Relaxed crystal structures

Ni2Rh2O5 (R-3m), relaxed in r2SCAN+U:
{"group": "R-3m", "cell": {"a": 2.973, "c": 36.487}, "sites": [["Ni", "6c", 0, 0, 0.3004], ["Rh", "6c", 0, 0, 0.1043], ["O", "3a", 0, 0, 0], ["O", "6c", 0, 0, 0.2022], ["O", "6c", 0, 0, 0.3985]]}

Ni2Rh2O5 (C2/m), relaxed in r2SCAN+U:
{"group": "C2/m", "cell": {"a": 9.95, "b": 3.022, "c": 7.353, "beta": 120.96}, "sites": [["Rh", "4i", 0.2086, 0, 0.7995], ["Ni", "4i", 0.4052, 0, 0.6187], ["O", "2c", 0, 0, 0.5], ["O", "4i", 0.2122, 0, 0.3207], ["O", "4i", 0.6206, 0, 0.8884]]}

Ni2Rh2O5 (P-3), relaxed in r2SCAN+U:
{"group": "P-3", "cell": {"a": 5.136, "c": 11.966}, "sites": [["Rh", "2d", "1/3", "2/3", 0.022], ["Rh", "2d", "1/3", "2/3", 0.7968], ["Rh", "2c", 0, 0, 0.1859], ["Ni", "6g", 0.3288, -0.0114, 0.3992], ["O", "6g", 0.9698, 0.3273, 0.0974], ["O", "6g", 0.9773, 0.6792, 0.3004], ["O", "1b", 0, 0, 0.5], ["O", "2d", "1/3", "2/3", 0.501]]}

Ni2Rh2O5 (P1), relaxed in r2SCAN+U:
{"group": "P1", "cell": {"a": 5.126, "b": 5.126, "c": 23.851, "alpha": 92.05, "beta": 85.89, "gamma": 120}, "sites": [["Rh", "1a", 0.317, 0.667, 0.0486], ["Rh", "1a", 0.9807, 0.0003, 0.0574], ["Rh", "1a", 0.2794, 0.667, 0.1614], ["Rh", "1a", 0.6194, 0.3337, 0.1414], ["Rh", "1a", 0.5806, 0.3336, 0.2576], ["Rh", "1a", 0.92, 0.0003, 0.2395], ["Rh", "1a", 0.8814, 0.0003, 0.3552], ["Rh", "1a", 0.2208, 0.667, 0.3371], ["Rh", "1a", 0.1821, 0.667, 0.4532], ["Rh", "1a", 0.5221, 0.3337, 0.4333], ["Rh", "1a", 0.4844, 0.3337, 0.5462], ["Rh", "1a", 0.8209, 0.0004, 0.5368], ["Ni", "1a", 0.7836, 0.0003, 0.6486], ["Ni", "1a", 0.1215, 0.667, 0.6349], ["Ni", "1a", 0.4494, 0.3336, 0.6515], ["Ni", "1a", 0.0833, -0.0025, 0.7471], ["Ni", "1a", 0.4155, 0.6678, 0.747], ["Ni", "1a", 0.7536, 0.3356, 0.7471], ["Ni", "1a", 0.3829, -0.0008, 0.8484], ["Ni", "1a", 0.7162, 0.6679, 0.8484], ["Ni", "1a", 0.052, 0.3339, 0.8484], ["Ni", "1a", 0.6866, 0.01, 0.9499], ["Ni", "1a", 0.0069, 0.6607, 0.9499], ["Ni", "1a", 0.3563, 0.3303, 0.9499], ["O", "1a", 0.0218, 0.3208, -0.0003], ["O", "1a", 0.6795, 0.7016, -0.0003], ["O", "1a", 0.2986, 0.9785, -0.0003], ["O", "1a", 0.9957, 0.6737, 0.1021], ["O", "1a", 0.2925, 0.3569, 0.1021], ["O", "1a", 0.6093, 0.9704, 0.1021], ["O", "1a", 0.8996, 0.3345, 0.1999], ["O", "1a", 0.5991, 0.6326, 0.1999], ["O", "1a", 0.3009, 0.0339, 0.1999], ["O", "1a", 0.601, 0.0003, 0.2974], ["O", "1a", 0.9007, 0.7006, 0.2974], ["O", "1a", 0.2004, 0.3, 0.2974], ["O", "1a", 0.5004, 0.6661, 0.3948], ["O", "1a", 0.2025, 0.9667, 0.3948], ["O", "1a", 0.9019, 0.3682, 0.3948], ["O", "1a", 0.1926, 0.3266, 0.4925], ["O", "1a", 0.5094, 0.0311, 0.4925], ["O", "1a", 0.8049, 0.6434, 0.4925], ["O", "1a", 0.4915, 0.6803, 0.5944], ["O", "1a", 0.1218, 0.0102, 0.5944], ["O", "1a", 0.7918, 0.3106, 0.5944], ["O", "1a", 0.4275, -0.005, 0.6964], ["O", "1a", 0.773, 0.6656, 0.6964], ["O", "1a", 0.1025, 0.3403, 0.6964], ["O", "1a", 0.7338, 0.0006, 0.7976], ["O", "1a", 0.0668, 0.6666, 0.7982], ["O", "1a", 0.4011, 0.3338, 0.7976], ["O", "1a", 0.0337, 0.0004, 0.8985], ["O", "1a", 0.3667, 0.667, 0.8998], ["O", "1a", 0.7001, 0.3336, 0.8992]]}

Ni2Rh2O5 (Pba2), relaxed in r2SCAN+U:
{"group": "Pba2", "cell": {"a": 9.721, "b": 12.604, "c": 2.963}, "sites": [["Ni", "2a", 0, 0, 0], ["Ni", "2b", 0, 0.5, 0.4501], ["Ni", "4c", 0.2279, 0.1252, 0.0745], ["Rh", "4c", 0.0096, 0.2881, 0.9429], ["Rh", "4c", 0.2332, 0.8833, 0.4632], ["O", "4c", 0.0997, 0.8507, 0.9628], ["O", "4c", 0.1018, 0.6401, 0.4321], ["O", "4c", 0.1211, 0.4261, 0.9513], ["O", "4c", 0.1433, 0.0288, 0.5142], ["O", "4c", 0.1479, 0.2449, 0.4259]]}

Ni2Rh2O5 (C2/m), relaxed in r2SCAN+U:
{"group": "C2/m", "cell": {"a": 9.873, "b": 3.004, "c": 13.01, "beta": 99.51}, "sites": [["Ni", "2a", 0, 0, 0], ["Ni", "2d", 0, 0.5, 0.5], ["Ni", "4i", 0.2985, 0, 0.1053], ["Rh", "4i", 0.5868, 0, 0.1994], ["Rh", "4i", 0.2058, 0, 0.396], ["O", "4i", 0.0572, 0, 0.8594], ["O", "4i", 0.6491, 0, 0.0532], ["O", "4i", 0.2194, 0, 0.2392], ["O", "4i", 0.8499, 0, 0.4607], ["O", "4i", 0.427, 0, 0.6432]]}

Ni2Rh2O5 (P321), relaxed in r2SCAN+U:
{"group": "P321", "cell": {"a": 5.125, "c": 23.855}, "sites": [["Rh", "2d", "1/3", "2/3", 0.0396], ["Rh", "2c", 0, 0, 0.9423], ["Rh", "2d", "1/3", "2/3", 0.8644], ["Rh", "2d", "1/3", "2/3", 0.1555], ["Rh", "2c", 0, 0, 0.7607], ["Rh", "2d", "1/3", "2/3", 0.7519], ["Ni", "6g", 0.67, 0.0097, 0.6535], ["Ni", "6g", 0.3322, -0.0016, 0.5523], ["O", "3e", 0.7003, 0, 0], ["O", "6g", 0.9664, 0.3342, 0.9028], ["O", "6g", 0.0299, 0.6734, 0.8053], ["O", "6g", 0.0217, 0.3206, 0.7031], ["O", "2c", 0, 0, 0.602], ["O", "2d", "1/3", "2/3", 0.6034], ["O", "2d", "1/3", "2/3", 0.3972], ["O", "3f", 0.6661, 0, 0.5]]}

Ni2Rh2O5 (Pnma), relaxed in r2SCAN+U:
{"group": "Pbnm", "cell": {"a": 3.031, "b": 9.724, "c": 12.453}, "sites": [["Ni", "4a", 0, 0, 0], ["Ni", "4c", 0.1702, 0.5234, 0.25], ["Rh", "8d", -0.0642, 0.2681, 0.1085], ["O", "4c", -0.1272, 0.1633, 0.25], ["O", "8d", -0.053, 0.3571, 0.544], ["O", "8d", -0.0691, 0.0995, 0.6397]]}

Ni2Rh2O5 (C2/c), relaxed in r2SCAN+U:
{"group": "C2/c", "cell": {"a": 13.183, "b": 5.028, "c": 5.683, "beta": 106.76}, "sites": [["Rh", "8f", 0.1595, 0.2535, 0.2747], ["Ni", "8f", 0.0531, 0.2443, 0.6051], ["O", "8f", 0.1954, 0.5968, 0.1273], ["O", "8f", 0.0997, 0.0673, 0.9406], ["O", "4e", 0, 0.4165, 0.25]]}

Mg2Rh2O5 (P1), no spin, relaxed in r2SCAN+U:
{"group": "P1", "cell": {"a": 5.145, "b": 5.145, "c": 23.787, "alpha": 92.07, "beta": 85.87, "gamma": 120}, "sites": [["Rh", "1a", 0.317, 0.667, 0.0486], ["Rh", "1a", 0.9807, 0.0003, 0.0575], ["Rh", "1a", 0.2794, 0.667, 0.1615], ["Rh", "1a", 0.6195, 0.3337, 0.1412], ["Rh", "1a", 0.5807, 0.3337, 0.2574], ["Rh", "1a", 0.9202, 0.0004, 0.239], ["Rh", "1a", 0.8816, 0.0004, 0.3548], ["Rh", "1a", 0.2211, 0.6671, 0.3364], ["Rh", "1a", 0.1823, 0.6671, 0.4526], ["Rh", "1a", 0.5224, 0.3337, 0.4324], ["Rh", "1a", 0.4847, 0.3337, 0.5452], ["Rh", "1a", 0.821, 0.0004, 0.5364], ["Mg", "1a", 0.7837, 0.0003, 0.6483], ["Mg", "1a", 0.1223, 0.667, 0.6325], ["Mg", "1a", 0.4496, 0.3336, 0.6506], ["Mg", "1a", 0.0832, -0.0046, 0.7471], ["Mg", "1a", 0.4133, 0.6677, 0.7471], ["Mg", "1a", 0.7556, 0.3376, 0.7472], ["Mg", "1a", 0.3819, -0.0008, 0.8495], ["Mg", "1a", 0.7162, 0.6688, 0.8495], ["Mg", "1a", 0.0519, 0.3331, 0.8495], ["Mg", "1a", 0.685, 0.0093, 0.952], ["Mg", "1a", 0.0069, 0.6605, 0.952], ["Mg", "1a", 0.3557, 0.3312, 0.952], ["O", "1a", 0.0149, 0.3222, 0.0007], ["O", "1a", 0.6778, 0.6938, 0.0007], ["O", "1a", 0.3061, 0.985, 0.0007], ["O", "1a", 0.9963, 0.6743, 0.1021], ["O", "1a", 0.2918, 0.3569, 0.1021], ["O", "1a", 0.6093, 0.9698, 0.1021], ["O", "1a", 0.8995, 0.3348, 0.1997], ["O", "1a", 0.5989, 0.6321, 0.1997], ["O", "1a", 0.3016, 0.0342, 0.1997], ["O", "1a", 0.6016, 0.0003, 0.2969], ["O", "1a", 0.901, 0.7011, 0.2969], ["O", "1a", 0.2002, 0.2997, 0.2969], ["O", "1a", 0.5004, 0.6659, 0.3941], ["O", "1a", 0.203, 0.9667, 0.3941], ["O", "1a", 0.9022, 0.3686, 0.3941], ["O", "1a", 0.1922, 0.3268, 0.4918], ["O", "1a", 0.5094, 0.0301, 0.4918], ["O", "1a", 0.8062, 0.6441, 0.4918], ["O", "1a", 0.496, 0.6775, 0.5939], ["O", "1a", 0.1247, 0.0174, 0.5939], ["O", "1a", 0.7847, 0.3061, 0.594], ["O", "1a", 0.432, -0.0016, 0.696], ["O", "1a", 0.7696, 0.6665, 0.696], ["O", "1a", 0.1017, 0.3358, 0.696], ["O", "1a", 0.7332, 0.0007, 0.7982], ["O", "1a", 0.0665, 0.666, 0.7987], ["O", "1a", 0.4014, 0.3342, 0.7982], ["O", "1a", 0.0333, 0.0004, 0.8995], ["O", "1a", 0.3663, 0.667, 0.901], ["O", "1a", 0.6993, 0.3336, 0.9014]]}

Mg2Rh2O5 (Pbam), no spin, relaxed in r2SCAN+U:
{"group": "Pbam", "cell": {"a": 9.761, "b": 12.578, "c": 2.923}, "sites": [["Mg", "2a", 0, 0, 0], ["Mg", "2d", 0, 0.5, 0.5], ["Mg", "4g", 0.2333, 0.1304, 0], ["Rh", "4g", 0.0116, 0.2903, 0], ["Rh", "4h", 0.2306, 0.8847, 0.5], ["O", "4g", 0.0969, 0.8492, 0], ["O", "4g", 0.1231, 0.4303, 0], ["O", "4h", 0.1065, 0.6403, 0.5], ["O", "4h", 0.1422, 0.0328, 0.5], ["O", "4h", 0.1507, 0.2445, 0.5]]}

Ni2Rh2O5 (C2/m), relaxed in r2SCAN+U:
{"group": "C2/m", "cell": {"a": 26.777, "b": 3.044, "c": 9.17, "beta": 90.59}, "sites": [["Ni", "4i", 0.1359, 0, 0.0295], ["Ni", "4i", 0.2879, 0, 0.0982], ["Ni", "4i", 0.2881, 0, 0.4055], ["Ni", "4i", 0.2921, 0, 0.7541], ["Rh", "2a", 0, 0, 0], ["Rh", "2c", 0, 0, 0.5], ["Rh", "4i", 0.1315, 0, 0.4332], ["Rh", "4i", 0.4169, 0, 0.2606], ["Rh", "4i", 0.4406, 0, 0.7732], ["O", "4i", 0.0575, 0, 0.3695], ["O", "4i", 0.0673, 0, 0.0884], ["O", "4i", 0.2089, 0, 0.0777], ["O", "4i", 0.2086, 0, 0.4287], ["O", "4i", 0.2194, 0, 0.7488], ["O", "4i", 0.3649, 0, 0.1001], ["O", "4i", 0.365, 0, 0.4198], ["O", "4i", 0.3669, 0, 0.7179], ["O", "4i", 0.4666, 0, 0.4069], ["O", "4i", 0.4849, 0, 0.1393]]}
